Relaxed structures from a DFT study of N on O's site in amorphous In-Ga-Zn oxide (In:Ga:Zn = 3:1:1)

They can include metastable forms and reference structures, such as a clean host or a free molecule. Learned potentials proposed many of the starting structures, and made any amorphous part.

A periodic cell (Ga14In42NO97Zn14, charge -1), relaxed in HSE06:
168
Lattice="12.9117 0 0 0 12.9117 0 0 0 12.9117" pbc="T T T"
O 7.812 2.818 0.039
O 2.437 5.463 0.012
O 10.602 3.048 0.15
O 12.259 5.823 0.302
O 10.158 7.856 0.348
In 12.111 1.723 0.523
O 2.142 8.315 0.463
O 8.752 5.498 0.722
O 8.028 12.412 0.723
O 10.922 12.745 0.67
O 4.911 8.734 0.857
In 6.096 11.197 0.861
In 3.652 6.928 1.084
Zn 8.549 8.888 1.07
O 3.844 11.467 1.138
O 0.783 0.591 1.27
Ga 6.966 5.912 1.267
O 12.081 9.597 1.298
In 7.054 1.398 1.392
In 0.949 5.168 1.449
In 3.992 0.83 1.506
In 12.765 11.622 1.496
O 2.912 2.793 1.722
In 9.274 3.68 1.681
O 5.187 5.656 1.701
In 11.124 6.573 1.821
Zn 0.903 8.701 1.894
O 5.802 12.894 2.217
O 7.406 7.472 2.334
O 9.281 10.21 2.32
In 9.524 12.413 2.324
O 8.923 1.676 2.498
O 5.613 2.668 2.498
O 0.224 7.016 2.61
O 7.533 4.567 2.745
O 2.753 5.865 2.817
In 4.051 4.168 2.871
N 10.39 4.929 2.923
In 5.63 8.591 2.9
O 1.139 10.47 2.871
O 6.447 10.453 2.911
Zn 3.042 11.066 2.901
Zn 10.985 9.665 3.049
In 1.404 2.032 3.112
O 2.923 0.222 3.231
O 12.125 1.862 3.226
O 11.4 11.772 3.195
O 0.684 4.158 3.279
O 3.657 9.191 3.29
O 10.164 7.679 3.419
In 8.7 6.152 3.613
Ga 6.518 3.528 3.881
Zn 8.121 10.139 3.863
Zn 6.23 12.239 3.956
In 11.648 3.798 4.144
O 8.258 12.234 4.123
In 1.255 6.127 4.311
Zn 9.135 1.948 4.423
O 3.142 2.856 4.452
In 12.08 0.166 4.658
O 5.226 4.562 4.722
O 11.867 9.129 4.71
O 7.242 2.197 4.895
In 0.738 10.04 4.913
Ga 11.18 7.479 4.996
O 5.639 8.249 5.034
O 1.094 0.975 5.076
O 12.14 5.92 5.127
In 3.354 0.834 5.223
In 3.656 8.792 5.323
O 9.867 3.512 5.403
O 7.723 5.857 5.355
O 1.723 7.926 5.387
O 5.06 12.592 5.401
O 10.294 0.774 5.546
O 2.592 10.644 5.576
Zn 5.858 6.36 5.661
O 8.124 9.824 5.726
O 12.72 11.58 6.01
In 8.973 12.113 6.072
O 12.424 3.115 6.161
In 3.543 4.051 6.183
O 1.661 5.112 6.247
O 10.007 7.441 6.382
O 4.005 6.202 6.526
Ga 0.851 1.995 6.613
Ga 7.05 2.078 6.69
In 9.011 5.079 6.717
Zn 6.538 9.107 6.82
Ga 9.438 9.088 6.936
O 2.652 2.088 6.991
Zn 10.523 2.418 6.963
In 12.597 5.096 7.006
O 10.106 10.831 7.133
O 7.635 0.319 7.245
O 5.36 1.715 7.295
In 2.19 7.058 7.384
Ga 2.557 10.632 7.442
O 7.884 3.423 7.535
O 3.396 8.968 7.547
In 5.445 12.46 7.471
O 6.138 7.247 7.592
O 3.315 12.263 7.747
O 10.806 4.465 7.798
O 0.189 6.883 7.906
In 12.025 10.949 7.879
O 5.817 10.505 7.969
O 4.518 4.159 8.07
O 0.373 1.311 8.28
Ga 4.825 6.007 8.325
O 8.245 9.075 8.338
O 1.04 10.266 8.397
O 10.07 1.295 8.475
O 8.73 5.737 8.69
In 2.28 0.772 8.84
O 11.135 9.069 8.757
Ga 5.037 2.606 8.895
O 3.335 6.802 9.191
In 7.416 7.337 9.237
In 8.137 0.686 9.343
Zn 7.43 4.247 9.303
Ga 10.232 4.691 9.539
Zn 4.056 8.665 9.452
O 6.001 12.792 9.596
O 6.096 5.66 9.723
In 12.207 7.495 9.677
O 12.061 11.886 9.724
In 11.713 1.141 9.77
O 3.756 1.77 9.875
O 6.654 2.498 9.886
In 9.554 9.717 9.941
In 6.398 10.743 10.019
O 8.389 11.524 10.217
O 11.438 3.344 10.286
O 5.861 8.735 10.324
O 0.718 6.095 10.536
In 0.817 10.636 10.503
O 2.235 12.398 10.514
O 10.904 6.08 10.603
O 8.664 7.995 10.75
O 8.874 4.251 10.805
O 2.621 9.287 10.762
In 4.429 0.185 11.149
O 9.367 1.08 11.066
O 12.65 8.859 11.248
In 2.221 7.166 11.352
In 12.466 4.654 11.546
Zn 5.246 5.581 11.469
O 12.816 1.041 11.55
O 5.032 11.136 11.704
Zn 6.151 2.7 11.817
Ga 9.301 2.765 11.787
O 4.622 3.835 11.819
O 10.281 10.334 11.811
In 9.155 6.403 11.877
O 4.247 7.168 11.871
In 9.434 12.165 12.114
Ga 1.407 0.159 12.172
Ga 5.96 8.299 12.207
O 6.795 6.622 12.406
O 2.946 1.13 12.511
In 2.791 3.315 12.578
Ga 11.391 9.107 12.578
O 1.136 11.241 12.606
O 5.56 1.061 12.725
In 3.203 10.058 12.674
O 7.195 9.63 12.819
O 0.667 3.401 12.901
